Relaxed structures: Pm-3m ScAl3(110) on R-3m RbDyS2(10-14)

3 cells of ScAl3(110) on 2 of RbDyS2(10-14), with [001] along [1-210]; the film is strained by +3.1% and −0.9% in the plane and −0.1% along its normal. The learned potential PET-MAD placed the film on the substrate, for up to three pairs of terminations. DFT then relaxed up to 6 Å on each side of the interface, with the rest of the substrate held and the rest of the film rigid, and the same atoms of each slab alone.

The interface (36 Al, 14 Dy, 14 Rb, 28 S and 12 Sc atoms), relaxed in r2SCAN+rVV10:
104
Lattice="4.0413 0 0 0 17.852 0 0 0 44.8" pbc="T T F"
S 2.022 0.534 7.109
Rb 0.006 6.785 7.066
S 2.022 9.46 7.109
Rb 0.006 15.711 7.066
Dy 4.041 2.259 7.545
S 2.022 4.17 7.534
Dy 4.041 11.185 7.545
S 2.022 13.095 7.534
S 0 2.357 10.185
S 0 11.283 10.185
Dy 2.02 4.267 10.294
Rb 2.023 8.653 10.287
Dy 2.02 13.193 10.294
Rb 2.023 17.579 10.287
S 0 6.104 10.507
S 0 15.03 10.507
S 2.021 4.206 13.076
S 2.021 13.132 13.076
Rb 0 1.607 13.301
Dy 0 6.07 13.301
Rb 0 10.533 13.301
Dy 0 14.996 13.301
S 2.021 7.934 13.526
S 2.021 16.86 13.526
S 0 6.036 16.059
S 0 14.962 16.059
Rb 2.021 3.437 16.284
Dy 2.021 7.9 16.284
Rb 2.021 12.363 16.284
Dy 2.021 16.826 16.284
S 0 0.838 16.51
S 0 9.764 16.51
S 2.021 7.865 19.043
S 2.021 16.791 19.043
Dy 0 0.804 19.268
Rb 0 5.267 19.268
Dy 0 9.73 19.268
Rb 0 14.193 19.268
S 2.021 2.668 19.493
S 2.021 11.594 19.493
S 0.001 0.731 21.968
S 0.001 9.732 22.038
Dy 2.022 2.609 22.206
Rb 2.021 7.065 22.224
Dy 2.022 11.597 22.292
Rb 2.022 16.008 22.255
S 0.002 4.425 22.473
S 0.002 13.461 22.608
Rb 0.004 0.014 24.987
S 2.024 2.352 24.959
S 2.024 11.594 25.083
Dy 0.004 4.241 25.223
Rb 0.005 8.813 25.179
S 2.024 6.063 25.261
Dy 0.004 13.448 25.407
S 2.025 15.48 25.679
Al 2.026 2.688 27.618
Sc 2.026 5.754 27.734
Sc 2.026 11.482 27.663
Al 2.026 14.403 27.824
Sc 2.026 17.35 27.78
Al 2.026 8.637 27.97
Al 0.005 1.168 28.987
Al 0.005 4.114 28.976
Al 0.005 13.014 29.045
Al 0.006 7.148 29.208
Al 0.006 10.083 29.194
Al 0.005 15.982 29.183
Sc 2.026 2.641 30.563
Al 2.026 5.594 30.604
Al 2.026 11.58 30.594
Sc 2.026 14.536 30.627
Al 2.026 17.533 30.598
Sc 2.026 8.601 30.737
Al 0.006 1.157 32.006
Al 0.006 4.12 32.016
Al 0.006 13.06 32.049
Al 0.006 16.045 32.037
Al 0.006 7.075 32.057
Al 0.006 10.113 32.058
Al 2.026 2.647 33.502
Sc 2.026 5.623 33.507
Al 2.026 8.598 33.502
Sc 2.026 11.574 33.507
Al 2.026 14.549 33.502
Sc 2.026 17.525 33.507
Al 0.007 1.147 34.959
Al 0.008 4.149 34.96
Al 0.007 7.098 34.959
Al 0.008 10.099 34.96
Al 0.007 13.048 34.959
Al 0.008 16.05 34.96
Sc 2.025 2.646 36.367
Sc 2.025 8.597 36.367
Sc 2.025 14.548 36.367
Al 2.026 5.622 36.551
Al 2.026 11.573 36.551
Al 2.026 17.524 36.551
Al 0.006 1.062 37.749
Al 0.006 7.012 37.749
Al 0.006 12.963 37.749
Al 0.005 4.227 37.751
Al 0.005 10.178 37.751
Al 0.005 16.129 37.751

The slab of R-3m RbDyS2(10-14) alone (14 Dy, 14 Rb and 28 S atoms), relaxed in r2SCAN+rVV10:
56
Lattice="4.0413 0 0 0 17.852 0 0 0 32" pbc="T T F"
S 2.022 0.534 6.819
Rb 0.006 6.785 6.776
S 2.022 9.46 6.819
Rb 0.006 15.711 6.776
S 2.022 4.17 7.244
S 2.022 13.095 7.244
Dy 4.041 2.259 7.255
Dy 4.041 11.185 7.255
S 0 2.357 9.895
S 0 11.283 9.895
Dy 2.02 4.267 10.003
Rb 2.023 8.653 9.996
Dy 2.02 13.193 10.003
Rb 2.023 17.579 9.996
S 0 6.104 10.217
S 0 15.03 10.217
S 2.021 4.206 12.785
S 2.021 13.132 12.785
Rb 0 1.607 13.01
Dy 0 6.07 13.01
Rb 0 10.533 13.01
Dy 0 14.996 13.01
S 2.021 7.934 13.236
S 2.021 16.86 13.236
S 0 6.036 15.769
S 0 14.962 15.769
Rb 2.021 3.437 15.994
Dy 2.021 7.9 15.994
Rb 2.021 12.363 15.994
Dy 2.021 16.826 15.994
S 0 0.838 16.219
S 0 9.764 16.219
S 2.021 7.865 18.752
S 2.021 16.791 18.752
Dy 0 0.804 18.977
Rb 0 5.267 18.977
Dy 0 9.73 18.977
Rb 0 14.193 18.977
S 2.021 2.668 19.203
S 2.021 11.594 19.203
S 0.001 0.768 21.765
S 0 9.694 21.765
Dy 2.021 2.599 21.973
Rb 2.022 7.14 21.974
Dy 2.021 11.524 21.973
Rb 2.022 16.064 21.974
S 0.001 4.506 22.089
S 0.001 13.431 22.089
S 2.022 2.698 24.727
Dy 0.001 4.598 24.709
S 2.021 11.623 24.728
Dy 0.001 13.524 24.709
S 2.022 6.324 25.146
S 2.021 15.249 25.145
Rb 0.003 0.08 25.202
Rb 0.003 9.007 25.214

The strained slab of Pm-3m ScAl3(110) alone (36 Al and 12 Sc atoms), relaxed in r2SCAN+rVV10:
48
Lattice="4.0413 0 0 0 17.852 0 0 0 23.04" pbc="T T F"
Al 2.031 2.664 6.518
Sc 2.031 5.639 6.508
Al 2.031 8.615 6.518
Sc 2.031 11.59 6.508
Al 2.03 14.566 6.518
Sc 2.031 17.541 6.508
Al 0.01 1.177 7.909
Al 0.01 4.151 7.91
Al 0.01 7.128 7.909
Al 0.01 10.101 7.91
Al 0.01 13.078 7.909
Al 0.01 16.052 7.91
Sc 2.031 2.663 9.429
Al 2.03 5.638 9.393
Sc 2.031 8.613 9.429
Al 2.031 11.589 9.393
Sc 2.031 14.564 9.429
Al 2.03 17.539 9.393
Al 0.01 1.163 10.817
Al 0.01 4.161 10.818
Al 0.01 7.113 10.817
Al 0.01 10.112 10.818
Al 0.01 13.064 10.817
Al 0.01 16.062 10.818
Al 2.031 2.661 12.284
Sc 2.031 5.637 12.289
Al 2.031 8.611 12.284
Sc 2.031 11.587 12.289
Al 2.031 14.562 12.284
Sc 2.031 17.538 12.289
Al 0.011 1.161 13.741
Al 0.012 4.162 13.742
Al 0.011 7.111 13.741
Al 0.012 10.113 13.742
Al 0.011 13.062 13.741
Al 0.012 16.064 13.742
Sc 2.03 2.66 15.149
Sc 2.03 8.61 15.149
Sc 2.03 14.561 15.149
Al 2.031 5.636 15.333
Al 2.031 11.587 15.333
Al 2.031 17.537 15.333
Al 0.011 1.075 16.532
Al 0.01 4.241 16.533
Al 0.011 7.026 16.532
Al 0.01 10.191 16.533
Al 0.011 12.976 16.532
Al 0.01 16.142 16.533

The interface (36 Al, 14 Dy, 14 Rb, 28 S and 12 Sc atoms), relaxed in r2SCAN+rVV10:
104
Lattice="4.0413 0 0 0 17.852 0 0 0 44.8" pbc="T T F"
S 2.022 0.534 7.109
Rb 0.006 6.785 7.066
S 2.022 9.46 7.109
Rb 0.006 15.711 7.066
Dy 4.041 2.259 7.545
S 2.022 4.17 7.535
Dy 4.041 11.185 7.545
S 2.022 13.095 7.535
S 0 2.357 10.186
S 0 11.283 10.186
Dy 2.02 4.267 10.294
Rb 2.023 8.653 10.287
Dy 2.02 13.193 10.294
Rb 2.023 17.579 10.287
S 0 6.104 10.508
S 0 15.03 10.508
S 2.021 4.206 13.076
S 2.021 13.132 13.076
Rb 0 1.607 13.301
Dy 0 6.07 13.301
Rb 0 10.533 13.301
Dy 0 14.996 13.301
S 2.021 7.934 13.526
S 2.021 16.86 13.526
S 0 6.036 16.059
S 0 14.962 16.059
Rb 2.021 3.437 16.285
Dy 2.021 7.9 16.285
Rb 2.021 12.363 16.285
Dy 2.021 16.826 16.285
S 0 0.838 16.51
S 0 9.764 16.51
S 2.021 7.865 19.043
S 2.021 16.791 19.043
Dy 0 0.804 19.268
Rb 0 5.267 19.268
Dy 0 9.73 19.268
Rb 0 14.193 19.268
S 2.021 2.668 19.493
S 2.021 11.594 19.493
S 0.001 0.753 22.016
S 0 9.68 22.012
Dy 2.021 2.621 22.244
Rb 2.019 7.07 22.185
Dy 2.021 11.562 22.249
Rb 2.024 15.971 22.178
S 0.001 4.45 22.511
S 0.001 13.375 22.533
S 2.022 11.472 25.036
S 2.022 2.559 25.055
Rb 0.002 8.89 25.165
S 2.022 15.148 25.213
Rb 0.001 17.813 25.17
Dy 0.001 4.431 25.3
S 2.022 6.266 25.254
Dy 0.001 13.329 25.37
Al 2.022 11.745 27.511
Al 2.022 14.915 27.532
Al 2.022 2.814 27.572
Al 2.022 5.999 27.595
Al 2.022 8.848 27.976
Al 2.022 17.841 27.968
Al 0.002 13.331 28.703
Al 0.002 1.454 28.938
Al 0.002 7.367 28.944
Sc 0.002 4.398 29.04
Sc 0.002 10.386 29.15
Sc 0.002 16.291 29.159
Al 2.022 2.932 30.493
Al 2.022 5.885 30.495
Al 2.023 11.882 30.479
Al 2.022 14.794 30.491
Al 2.023 8.905 30.601
Al 2.022 17.786 30.599
Al 0.002 4.409 31.932
Sc 0.002 13.341 31.89
Sc 0.002 1.457 31.963
Sc 0.002 7.37 31.956
Al 0.002 10.38 31.966
Al 0.002 16.306 31.969
Al 2.023 2.92 33.423
Al 2.023 5.909 33.426
Al 2.023 8.87 33.423
Al 2.023 11.86 33.426
Al 2.023 14.821 33.423
Al 2.023 17.811 33.426
Sc 0.001 4.415 34.804
Sc 0.001 10.365 34.804
Sc 0.001 16.316 34.804
Al 0 1.44 34.873
Al 0 7.391 34.873
Al 0 13.341 34.873
Al 2.023 2.949 36.355
Al 2.023 5.886 36.355
Al 2.023 8.899 36.355
Al 2.023 11.837 36.355
Al 2.023 14.85 36.355
Al 2.023 17.788 36.355
Al 0.002 4.419 37.736
Al 0.002 10.37 37.736
Al 0.002 16.32 37.736
Sc 4.04 1.443 37.75
Sc 4.04 7.394 37.75
Sc 4.04 13.345 37.75

The strained slab of Pm-3m ScAl3(110) alone (36 Al and 12 Sc atoms), relaxed in r2SCAN+rVV10:
48
Lattice="4.0413 0 0 0 17.852 0 0 0 23.04" pbc="T T F"
Al 2.026 0.037 6.509
Al 2.026 2.838 6.509
Al 2.026 5.987 6.508
Al 2.026 8.789 6.51
Al 2.026 11.938 6.509
Al 2.026 14.739 6.509
Al 0.005 1.438 7.709
Al 0.005 7.388 7.709
Al 0.005 13.339 7.709
Sc 0.005 4.413 7.878
Sc 0.006 10.364 7.878
Sc 0.006 16.314 7.878
Al 2.026 2.907 9.292
Al 2.026 5.919 9.292
Al 2.026 8.858 9.292
Al 2.026 11.87 9.292
Al 2.026 14.809 9.292
Al 2.026 17.821 9.292
Al 0.006 4.414 10.723
Al 0.006 10.364 10.723
Al 0.006 16.315 10.723
Sc 0.006 1.438 10.754
Sc 0.006 7.389 10.754
Sc 0.006 13.34 10.754
Al 2.027 2.919 12.206
Al 2.027 5.909 12.209
Al 2.027 8.87 12.206
Al 2.027 11.859 12.209
Al 2.027 14.82 12.206
Al 2.027 17.81 12.209
Sc 0.005 4.414 13.587
Sc 0.005 10.365 13.587
Sc 0.005 16.316 13.587
Al 0.005 1.44 13.655
Al 0.005 7.39 13.655
Al 0.005 13.341 13.655
Al 2.027 2.948 15.138
Al 2.027 5.886 15.137
Al 2.027 8.899 15.138
Al 2.027 11.836 15.137
Al 2.027 14.85 15.138
Al 2.027 17.787 15.137
Sc 0.004 1.443 16.533
Al 0.006 4.418 16.518
Sc 0.004 7.394 16.533
Al 0.006 10.369 16.518
Sc 0.004 13.344 16.533
Al 0.006 16.32 16.518
